Relaxed surfaces of MgGa2Se4 (I-4)

Miller indices refer to the conventional cell with roughly a = 5.6 Å, c = 10.7 Å. A slab's termination, or an adsorbate's site, needn't be the most stable one. Unless it was free, the lattice is the bulk crystal's, which may come from another functional.

A (100) slab (8 Ga, 4 Mg and 16 Se atoms), relaxed in r2SCAN+rVV10:
28
Lattice="5.6413 0 0 0 10.6605 0 0 0 25.8524" pbc="T T F"
Se 3.984 1.184 6.872
Se 1.424 4.094 7.097
Ga 2.839 2.585 8.289
Mg 5.338 0.383 8.737
Ga 0.33 4.906 8.932
Se 1.364 6.815 9.909
Se 4.213 3.838 9.99
Se 1.482 1.521 10.106
Se 4.128 9.208 10.067
Ga 2.778 0.016 11.442
Mg 2.845 5.384 11.496
Ga 5.629 8.008 11.523
Se 4.203 1.457 12.778
Se 1.297 3.913 12.946
Se 1.524 9.243 12.906
Se 4.259 6.788 13.075
Ga 2.833 2.678 14.329
Mg 5.617 0.054 14.356
Ga 0.043 5.346 14.41
Se 1.339 6.852 15.746
Se 4.334 3.877 15.785
Se 1.457 1.485 15.943
Se 4.249 9.168 15.862
Ga 2.491 10.236 16.92
Mg 3.124 5.713 17.115
Ga 5.623 7.915 17.563
Se 1.396 9.425 18.755
Se 4.478 6.514 18.981

A (100) slab (12 Ga, 6 Mg and 24 Se atoms), relaxed in r2SCAN+rVV10 with the first 18 atoms held:
42
Lattice="5.6413 0 0 0 10.6605 0 0 0 31.4937" pbc="T T F"
Se 4.226 1.46 12.801
Se 1.285 3.87 12.931
Se 1.535 9.2 12.921
Se 4.236 6.79 13.051
Mg 0 0 14.337
Ga 2.821 2.665 14.337
Ga 0 5.33 14.337
Se 1.405 6.79 15.622
Se 4.356 3.87 15.742
Se 4.106 9.2 15.752
Se 1.415 1.46 15.872
Ga 2.821 0 17.157
Mg 2.821 5.33 17.157
Ga 0 7.995 17.157
Se 4.226 1.46 18.443
Se 1.285 3.87 18.572
Se 1.535 9.2 18.563
Se 4.236 6.79 18.692
Se 3.983 1.159 6.881
Se 1.427 4.062 7.105
Ga 2.841 2.557 8.303
Mg 5.343 0.373 8.748
Ga 0.328 4.883 8.932
Se 1.363 6.799 9.897
Se 4.217 3.817 9.996
Se 1.487 1.497 10.126
Se 4.125 9.204 10.076
Ga 2.797 0.01 11.477
Mg 2.824 5.356 11.487
Ga 5.636 8.002 11.51
Mg 5.638 0.025 20.007
Ga 2.826 2.672 19.984
Ga 0.024 5.34 20.016
Se 4.337 3.874 21.417
Se 1.333 6.827 21.368
Se 4.245 9.147 21.497
Se 1.457 1.468 21.597
Ga 2.492 10.214 22.562
Mg 3.119 5.704 22.746
Ga 5.621 7.888 23.191
Se 1.394 9.392 24.389
Se 4.479 6.489 24.612
